Relaxed structures: Fm-3m Co2FeSi(110) on Fm-3m CoSi2(110)

1 cell of Co2FeSi(110) on 1 of CoSi2(110), with [1-10] along [1-10]; the film is strained by −5.0% and −5.0% in the plane and +5.5% along its normal. The learned potential PET-MAD placed the film on the substrate, for up to three pairs of terminations. DFT then relaxed up to 6 Å on each side of the interface, with the rest of the substrate held and the rest of the film rigid, and the same atoms of each slab alone.

The interface (19 Co, 6 Fe and 20 Si atoms), relaxed in r2SCAN+rVV10:
45
Lattice="3.7533 0 0 0 5.3079 0 0 0 38.4" pbc="T T F"
Co 3.749 0.003 7.404
Si 1.874 1.279 7.473
Si 1.873 4.032 7.468
Si 0 1.322 9.247
Si 0 3.993 9.247
Co 1.876 2.656 9.273
Co 3.751 0.001 11.114
Si 1.876 1.327 11.147
Si 1.876 3.986 11.149
Si 0 1.327 12.998
Co 1.877 2.654 12.998
Si 0 3.981 12.998
Co 3.752 0 14.874
Si 1.876 1.326 14.872
Si 1.876 3.982 14.873
Si 3.751 1.3 16.74
Si 3.751 4.008 16.74
Co 1.873 2.654 16.777
Si 1.875 1.334 18.552
Si 1.875 3.974 18.552
Co 3.749 0 18.66
Fe 1.85 0 20.565
Co 3.725 1.34 20.739
Co 3.725 3.968 20.739
Si 1.848 2.654 20.788
Si 3.723 0 22.691
Fe 3.723 2.654 22.724
Co 1.846 1.304 22.753
Co 1.846 4.004 22.753
Fe 1.846 0 24.776
Co 3.723 1.335 24.766
Si 1.846 2.654 24.765
Co 3.723 3.973 24.766
Si 3.722 0 26.801
Co 1.845 1.327 26.801
Fe 3.722 2.654 26.801
Co 1.845 3.981 26.801
Fe 1.845 0 28.885
Co 3.722 1.327 28.885
Si 1.845 2.654 28.885
Co 3.722 3.981 28.885
Si 3.722 0 30.969
Co 1.845 1.327 30.969
Fe 3.722 2.654 30.969
Co 1.845 3.981 30.969

The strained slab of Fm-3m Co2FeSi(110) alone (12 Co, 6 Fe and 6 Si atoms), relaxed in r2SCAN+rVV10:
24
Lattice="3.7533 0 0 0 5.3079 0 0 0 24" pbc="T T F"
Si 1.391 2.644 6.859
Fe 1.391 5.298 6.871
Co 3.268 1.355 7.055
Co 3.268 3.933 7.055
Si 3.268 5.298 8.946
Co 1.391 1.302 8.999
Fe 3.268 2.644 8.998
Co 1.391 3.986 8.999
Co 3.268 1.323 11.029
Si 1.391 2.644 11
Co 3.268 3.965 11.029
Fe 1.391 5.298 11.002
Co 1.391 1.317 13.042
Fe 3.268 2.644 13.042
Co 1.391 3.971 13.042
Si 3.268 5.298 13.042
Co 3.268 1.317 15.126
Si 1.391 2.644 15.126
Co 3.268 3.971 15.126
Fe 1.391 5.298 15.126
Co 1.391 1.317 17.21
Fe 3.268 2.644 17.21
Co 1.391 3.971 17.21
Si 3.268 5.298 17.21
